MgTcF6 (R-3)

The starting structure is a guess, made by putting other elements into another crystal's structure, and relaxing or resizing it with learned potentials. Relaxed with PBEsol (Quantum ESPRESSO) in place of PBEsol (VASP), this cell has proportions that differ by 3%, so its geometry is uncertain.

Structure relaxed by r2SCAN in the program VASP. Also run on that structure: MS0 (VASP). Relaxed separately: PBEsol (VASP) and the machine-learned potential PET-MAD-S 1.6.

Computing times, on virtual CPUs of a shared Intel Xeon server
Method | k-points | One run
r2SCAN (VASP) | 9×9×9 | 2.8 min on 8 CPUs
PBEsol (VASP) | 9×9×9 | 4.8 min on 2 CPUs
MS0 (VASP) | 9×9×9 | 34 min on 4 CPUs
PET-MAD-S 1.6 | n/a | under 1 s on 1 CPU
One run is the wall time to compute the 8-atom cell from scratch, at fixed geometry with those k-points, plus any analysis of its bands, orbitals and charges, which differs between methods.

MS0 is the first meta-GGA “made simple”. The density of states is a broadened average over interpolated bands, and can be 20% or more from the value at the Fermi level itself. A review of the runs doubts the density of states, as the average over energy may be far from the value at the Fermi level itself, and can even change the other way.

The crystal is trigonal (R-3). Its primitive cell in fractional coordinates:
a, b, c = 5.417, 5.417, 5.417 Å; α, β, γ = 56.09°, 56.09°, 56.09°
F 0.1347 0.3701 0.7469
F 0.8653 0.6299 0.2531
F 0.3701 0.7469 0.1347
F 0.6299 0.2531 0.8653
F 0.7469 0.1347 0.3701
F 0.2531 0.8653 0.6299
Mg 0 0 0
Tc 0.5 0.5 0.5

At 0 K, PET-MAD-S 1.6 finds no imaginary vibration in a supercell of 64 atoms.

Property | r2SCAN | PBEsol | PET-MAD-S 1.6 | MS0
Formation energy (eV/atom) | −2.759 | −2.532 | −2.728 | n/a
Volume per atom (Å³) | 12.78 | 13.85 | 12.63 | n/a
Bulk modulus (GPa) | n/a | n/a | 22 | n/a
Density of states at E_F (states/eV per atom) | 1.99 | 1.91 | n/a | 1.34

It has no band gap in r2SCAN, and the states at the Fermi level are mainly Tc d. In Quantum ESPRESSO, PBEsol gives a volume per atom of 14.84 Å³ (while in VASP it gives 13.85 Å³). PBEsol+DMFT in the program w2dynamics has no result, as its moments came out too far above those with which the cell was relaxed.